Relaxed point defects in Nb2GeC (P63/mmc)

Each is one defect in a periodic cell, named by the atoms that it adds and removes. Nearby atoms may have rearranged, and its site needn't be the most stable one. Unless it was free, the lattice is the bulk crystal's, which may come from another functional.

One Ge vacancy (C18Ge17Nb36), relaxed in r2SCAN:
71
Lattice="-9.7957 0 0 4.8979 -8.4833 0 0 0 12.4369" pbc="T T T"
C -1.662 -8.466 0.025
C 1.662 -8.466 0.025
C 0 -5.65 0.012
C -4.898 -2.862 0.025
C -1.628 -2.83 0.012
C 1.628 -2.83 0.012
Nb -3.271 -7.538 1.127
Nb 3.271 -7.538 1.127
Nb -4.898 -4.719 1.127
Nb 0 -7.533 1.179
Nb -1.646 -4.721 1.171
Nb 1.646 -4.721 1.171
Nb -6.537 -1.889 1.179
Nb -3.259 -1.889 1.179
Nb 0 -1.87 1.171
Ge -1.703 -6.63 3.109
Ge 1.703 -6.63 3.109
Ge -6.468 -3.815 3.109
Ge -3.328 -3.815 3.109
Ge 0 -3.77 3.109
Ge -8.171 -0.866 3.109
Ge -4.898 -0.943 3.109
Ge -1.625 -0.866 3.109
Nb 0 -7.533 5.039
Nb -1.646 -4.721 5.047
Nb 1.646 -4.721 5.047
Nb -6.537 -1.889 5.039
Nb -3.259 -1.889 5.039
Nb 0 -1.87 5.047
Nb -3.271 -7.538 5.092
Nb 3.271 -7.538 5.092
Nb -4.898 -4.719 5.092
C -1.662 -8.466 6.194
C 1.662 -8.466 6.194
C -3.261 -5.653 6.24
C 0 -5.65 6.206
C 3.261 -5.653 6.24
C -4.898 -2.862 6.194
C -1.628 -2.83 6.206
C 1.628 -2.83 6.206
C 0 -0.004 6.24
Nb -4.898 -0.943 7.335
Nb -4.898 -6.598 7.414
Nb -1.623 -6.595 7.387
Nb 1.623 -6.595 7.387
Nb -6.538 -3.763 7.387
Nb -3.258 -3.763 7.387
Nb 0 -3.77 7.373
Nb -8.161 -0.952 7.387
Nb -1.635 -0.952 7.387
Ge -3.246 -7.552 9.328
Ge 0 -7.584 9.328
Ge 3.246 -7.552 9.328
Ge -4.898 -4.691 9.328
Ge -1.625 -4.708 9.328
Ge 1.625 -4.708 9.328
Ge -6.493 -1.864 9.328
Ge -3.303 -1.864 9.328
Ge 0 -1.894 9.328
Nb -4.898 -6.598 11.241
Nb -1.623 -6.595 11.268
Nb 1.623 -6.595 11.268
Nb -6.538 -3.763 11.268
Nb -3.258 -3.763 11.268
Nb 0 -3.77 11.283
Nb -8.161 -0.952 11.268
Nb -1.635 -0.952 11.268
Nb -4.898 -0.943 11.32
C -3.261 -5.653 12.415
C 3.261 -5.653 12.415
C 0 -0.004 12.415
